Relaxed structures from a DFT study of these cases:
- an inhibitor layer of ethanethiol (bound by EtSH → C2H5S* + ½ H2) on bare W(110)
- a full inhibitor layer of ethanethiol (bound by EtSH → C2H5S* + ½ H2) on bare W(110)

They can include metastable forms and reference structures, such as a clean host or a free molecule. Learned potentials proposed many of the starting structures, and made any amorphous part.

A slab (C16H40S8W84), relaxed in r2SCAN+rVV10 with the first 42 atoms held:
148
Lattice="12.9382 0 0 -5.9863 11.47 0 0 0 25" pbc="T T F"
W 3.862 0.273 6
W 11.586 0.819 6
W 6.373 1.365 6
W 1.159 1.912 6
W 8.883 2.458 6
W 3.669 3.004 6
W -1.545 3.55 6
W 6.179 4.096 6
W 0.965 4.643 6
W 8.69 5.189 6
W 3.476 5.735 6
W -1.738 6.281 6
W 5.986 6.827 6
W 0.772 7.374 6
W 8.497 7.92 6
W 3.283 8.466 6
W -1.931 9.012 6
W 5.793 9.558 6
W 0.579 10.104 6
W -4.635 10.651 6
W 3.09 11.197 6
W 0 0 8.235
W 7.724 0.546 8.235
W 2.51 1.092 8.235
W 10.235 1.639 8.235
W 5.021 2.185 8.235
W -0.193 2.731 8.235
W 7.531 3.277 8.235
W 2.317 3.823 8.235
W 10.042 4.37 8.235
W 4.828 4.916 8.235
W -0.386 5.462 8.235
W 7.338 6.008 8.235
W 2.124 6.554 8.235
W -3.09 7.101 8.235
W 4.635 7.647 8.235
W -0.579 8.193 8.235
W 7.145 8.739 8.235
W 1.931 9.285 8.235
W -3.283 9.832 8.235
W 4.441 10.378 8.235
W -0.772 10.924 8.235
W 6.172 4.092 10.448
W 3.854 0.269 10.469
W 11.592 0.816 10.463
W 6.365 1.361 10.492
W 1.154 1.924 10.472
W 8.881 2.457 10.467
W 3.68 3.004 10.475
W -1.553 3.545 10.463
W 0.973 4.629 10.467
W 8.691 5.197 10.485
W 3.472 5.724 10.476
W -1.736 6.279 10.47
W 5.984 6.827 10.473
W 0.768 7.375 10.455
W 8.489 7.921 10.467
W 3.285 8.459 10.461
W -1.93 9.011 10.491
W 5.789 9.57 10.464
W 0.585 10.11 10.474
W -4.63 10.654 10.466
W 3.083 11.196 10.471
W 2.519 1.08 12.649
W 10.227 1.641 12.637
W 5.03 2.228 12.611
W 10.052 4.358 12.629
W -0.394 5.44 12.633
W 7.332 5.985 12.622
W 2.118 6.551 12.646
W 4.636 7.665 12.614
W -0.568 8.183 12.622
W 7.16 8.733 12.647
W -3.281 9.818 12.624
W 7.717 0.558 12.651
W -0.174 2.722 12.692
W 7.512 3.279 12.675
W 2.327 3.795 12.706
W 4.822 4.911 12.68
W 1.933 9.271 12.655
W 4.455 10.36 12.679
W -0.773 10.904 12.748
W -5.986 11.468 12.662
W -3.08 7.098 12.752
S 9.206 2.909 14.468
S 3.691 6.297 14.486
S -1.296 6.743 14.525
S 8.053 7.385 14.513
S 1.004 10.588 14.51
S -2.584 11.268 14.536
S 1.177 2.967 14.74
S 5.867 10.578 14.704
H 10.785 1.067 15.635
H -4.452 10.139 15.579
H 1.381 5.204 15.666
H -0.759 8.799 15.718
H 8.686 0.184 15.841
H 6.394 6.153 15.77
H 0.534 7.596 15.837
H 4.981 7.906 15.803
H 3.253 8.266 15.751
H -0.237 4.537 15.909
H 9.922 4.775 15.865
C 3.986 7.475 15.929
C -0.544 7.749 15.929
C -3.438 10.339 15.929
C 7.619 0.037 16.018
C 11.597 0.432 15.989
H -0.425 1.026 16.008
H 7.117 1.006 16.001
H 10.955 3.343 16.033
C 9.922 3.694 16.022
C 0.828 4.317 15.977
C 7.389 6.509 16.037
H -2.908 9.391 16.033
H 8.036 5.643 16.174
H 2.063 0.661 17.021
H 6.805 8.341 17.022
C 9.141 3.265 17.245
H 8.087 3.54 17.159
C 7.4 7.448 17.225
H 1.823 9.729 17.234
C -3.415 11.18 17.188
H 2.797 6.353 17.342
C 3.802 6.771 17.255
C -1.105 7.295 17.259
H -2.19 7.42 17.291
H 4.43 10.62 17.277
C 1.347 10.712 17.274
C 5.313 11.263 17.331
H 9.193 2.183 17.382
H 2.298 3.593 17.387
C 1.233 3.836 17.357
H 4.515 5.952 17.373
H -0.883 6.242 17.445
H 0.274 10.563 17.409
H 8.415 7.773 17.462
H -2.393 11.395 17.509
H 0.676 2.94 17.641
H 6.151 10.65 17.67
H -3.924 10.653 18.001
H 11.117 0.559 18.091
H 9.546 3.742 18.143
H 1.039 4.606 18.11
H 6.986 6.951 18.108
H 3.953 7.472 18.081
H -0.673 7.884 18.074
H 1.731 11.239 18.153
